Relaxed point defects in RuZn2Cl6 (C2/m)

Each is one defect in a periodic cell, named by the atoms that it adds and removes. Nearby atoms may have rearranged, and its site needn't be the most stable one. Unless it was free, the lattice is the bulk crystal's, which may come from another functional.

One interstitial H atom (Cl36HRu6Zn12, charge +1), loosely relaxed in r2SCAN+rVV10:
55
Lattice="0 -10.6265 0 -9.2098 -5.3132 -0.0053 4.082 0 -11.3633" pbc="T T T"
Ru -5.127 -5.312 -11.173
Cl 2.008 -7.034 -10.074
Cl -0.978 -5.314 -10.082
Cl 2.007 -3.59 -10.077
Cl -4.085 -14.134 -10.016
Cl -1.065 -12.348 -10.04
Cl -4.046 -10.629 -10.047
Cl 1.996 -10.628 -10.014
Cl -1.064 -8.904 -10.039
Cl -4.088 -7.118 -10.014
H -5.134 -5.31 -9.583
Cl -5.088 -12.344 -7.009
Cl -2.103 -10.623 -7.006
Cl -5.087 -8.905 -7.013
Cl 1.05 -8.894 -7.02
Cl -2.021 -7.033 -7.012
Cl -5.178 -5.309 -7.038
Cl 0.962 -5.309 -7.008
Cl -2.019 -3.589 -7.013
Cl 1.048 -1.727 -7.017
Zn -4.088 -14.151 -5.685
Zn -1.025 -12.392 -5.687
Ru -4.092 -10.625 -5.68
Ru 2.041 -10.624 -5.703
Zn -1.02 -8.858 -5.689
Zn -4.093 -7.102 -5.683
Zn 2.035 -7.073 -5.683
Ru -1.03 -5.312 -5.686
Zn 2.041 -3.55 -5.683
Cl -6.172 -14.222 -4.376
Cl -6.088 -10.628 -4.364
Cl 0.065 -10.627 -4.363
Cl -3.091 -8.909 -4.351
Cl -6.174 -7.031 -4.373
Cl -0.041 -7.04 -4.355
Cl -3.033 -5.316 -4.384
Cl -0.039 -3.586 -4.357
Cl -3.094 -12.344 -4.349
Cl -4.057 -7.029 -1.374
Cl -1.086 -5.309 -1.375
Cl -4.056 -3.595 -1.38
Cl -7.132 -12.349 -1.332
Cl -4.142 -10.622 -1.325
Cl -7.132 -8.899 -1.334
Cl -0.951 -8.965 -1.233
Cl -7.292 -5.309 -1.232
Cl -0.955 -1.658 -1.231
Zn -3.129 -12.432 -0.032
Ru -6.137 -10.624 -0.005
Zn -3.121 -8.818 -0.027
Zn -6.082 -7.113 -0.033
Zn -0.005 -7.013 -0.033
Ru -3.068 -5.311 -0.037
Zn 0.002 -3.612 -0.03
Zn -6.076 -3.511 -0.034

One interstitial H atom (Cl36HRu6Zn12, charge -1), loosely relaxed in r2SCAN+rVV10:
55
Lattice="0 -10.6265 0 -9.2098 -5.3132 -0.0053 4.082 0 -11.3633" pbc="T T T"
Ru 0.999 -5.248 -11.324
Zn -5.053 -8.739 -11.165
Zn -2.165 -7.069 -11.163
H -4.642 -6.128 -10.422
Cl -4.174 -14.123 -10.116
Cl -1.038 -12.362 -10.067
Cl -4.025 -10.793 -10.087
Cl 2.057 -10.525 -10.126
Cl -0.906 -8.991 -10.086
Cl 2.001 -6.997 -10.04
Cl -0.987 -5.291 -9.975
Cl 2.022 -3.546 -9.976
Cl -3.695 -7.754 -9.5
Cl -5.124 -12.347 -6.98
Cl -2.146 -10.6 -6.981
Cl 1.024 -8.888 -6.984
Cl -5.202 -5.312 -6.996
Cl 0.936 -5.287 -6.97
Cl -2.049 -3.573 -6.984
Cl 1.013 -1.704 -6.982
Cl -5.164 -8.911 -6.936
Cl -2.018 -7.008 -6.934
Zn -4.128 -14.168 -5.662
Zn -1.061 -12.369 -5.669
Ru 2.016 -10.612 -5.659
Zn -4.135 -7.07 -5.66
Zn 2.007 -7.072 -5.658
Ru -4.137 -10.623 -5.649
Zn -1.055 -8.841 -5.64
Ru -1.046 -5.285 -5.638
Zn 2.002 -3.528 -5.616
Cl -6.197 -14.211 -4.337
Cl -3.122 -12.347 -4.334
Cl -6.12 -10.635 -4.32
Cl 0.026 -10.602 -4.333
Cl -3.151 -8.894 -4.339
Cl -6.207 -7.014 -4.32
Cl -0.045 -7.003 -4.326
Cl -3.046 -5.298 -4.328
Cl -0.057 -3.549 -4.317
Cl -1.152 -8.606 -1.573
Cl -7.119 -12.335 -1.406
Cl -4.148 -10.609 -1.411
Cl -7.132 -8.865 -1.276
Cl -4.145 -6.928 -1.285
Cl -7.191 -5.325 -1.267
Cl -1.092 -5.166 -1.279
Cl -4.068 -3.533 -1.304
Cl -0.959 -1.727 -1.274
Ru -0.062 -10.478 -0.091
Zn -3.046 -8.785 -0.138
Zn -0.048 -7.058 -0.128
Zn -6.178 -14.163 -0.003
Zn -3.028 -12.327 -0.022
Ru -6.111 -10.646 -0.037

One interstitial H atom (Cl36HRu6Zn12, atomic moments summing to 0.9 μB), loosely relaxed in r2SCAN+rVV10:
55
Lattice="0 -10.6265 0 -9.2098 -5.3132 -0.0053 4.082 0 -11.3633" pbc="T T T"
Zn -5.122 -12.437 -11.283
Zn 1.073 -8.869 -11.277
Ru 0.979 -5.229 -11.301
Cl -4.033 -14.284 -10.074
Cl -1.063 -12.322 -10.076
Cl 2.122 -10.735 -10.07
Cl -4.115 -7.051 -10.061
Cl -1.06 -5.23 -10.074
Cl 1.995 -3.468 -10.068
Cl -4.046 -10.616 -10.042
Cl -1.052 -8.881 -10.039
H 1.272 -5.74 -9.855
Cl 2.303 -7.516 -9.756
Cl -5.098 -12.336 -6.981
Cl -2.126 -10.612 -6.996
Cl -5.111 -8.894 -7.006
Cl 1.015 -8.906 -6.977
Cl -2.042 -7.026 -7.003
Cl -5.199 -5.297 -6.997
Cl 0.944 -5.307 -7.005
Cl -2.041 -3.577 -6.998
Cl 1.027 -1.718 -6.99
Zn -4.116 -14.162 -5.664
Zn -1.054 -12.386 -5.67
Ru -4.115 -10.611 -5.669
Ru 2.02 -10.623 -5.664
Zn -1.052 -8.852 -5.662
Zn -4.121 -7.069 -5.685
Zn 2.017 -7.078 -5.669
Ru -1.047 -5.305 -5.677
Zn 2.023 -3.536 -5.668
Cl -6.111 -10.619 -4.356
Cl -6.2 -14.21 -4.35
Cl -3.121 -12.332 -4.345
Cl 0.029 -10.628 -4.343
Cl -3.125 -8.881 -4.347
Cl -6.187 -7.033 -4.347
Cl -0.058 -7.025 -4.344
Cl -3.034 -5.306 -4.349
Cl -0.053 -3.589 -4.347
Cl -4.146 -3.419 -1.474
Cl -7.129 -8.871 -1.354
Cl -7.203 -5.311 -1.385
Cl -0.973 -1.727 -1.381
Cl -7.18 -12.285 -1.342
Cl -4.152 -10.535 -1.34
Cl -0.975 -8.903 -1.335
Cl -4.02 -7.02 -1.236
Cl -1.089 -5.327 -1.235
Zn -6.14 -14.108 -0.109
Zn -3.096 -12.35 -0.106
Ru -6.143 -10.587 -0.016
Zn -9.195 -8.839 -0.028
Zn -6.147 -7.061 -0.029
Ru -9.181 -5.336 -0.039
